Relaxed surfaces of La3AgSn3 (C2/m)

Miller indices refer to the conventional cell with roughly a = 11.8 Å, b = 4.8 Å, c = 15.6 Å, beta = 109.8°. A slab's termination, or an adsorbate's site, needn't be the most stable one. Unless it was free, the lattice is the bulk crystal's, which may come from another functional.

A (20-1) slab (4 Ag, 12 La and 12 Sn atoms), relaxed in r2SCAN:
28
Lattice="4.8024 0 0 2.4012 14.6631 0 0 0 25.1864" pbc="T T F"
Sn 4.802 6.774 8.047
La 4.802 3.429 8.119
La 2.401 8.911 8.135
La 2.401 13.515 8.102
Sn 2.401 1.133 8.444
Sn 4.802 11.249 8.693
Ag 2.401 5.652 8.911
Ag 4.802 8.837 10.279
Sn 2.401 3.307 10.536
Sn 4.802 13.53 10.682
La 4.802 1.067 11.208
La 4.802 5.584 11.292
La 2.401 11.387 11.273
Sn 2.401 8.2 11.578
Sn 2.401 6.231 13.608
La 2.401 3.044 13.913
La 4.802 8.847 13.894
La 4.802 13.364 13.979
Sn 4.802 0.901 14.504
Sn 2.401 11.124 14.65
Ag 4.802 5.594 14.907
Ag 2.401 8.779 16.275
Sn 4.802 3.182 16.493
Sn 2.401 13.297 16.742
La 2.401 0.916 17.084
La 2.401 5.52 17.052
Sn 4.802 7.657 17.139
La 4.802 11.002 17.068
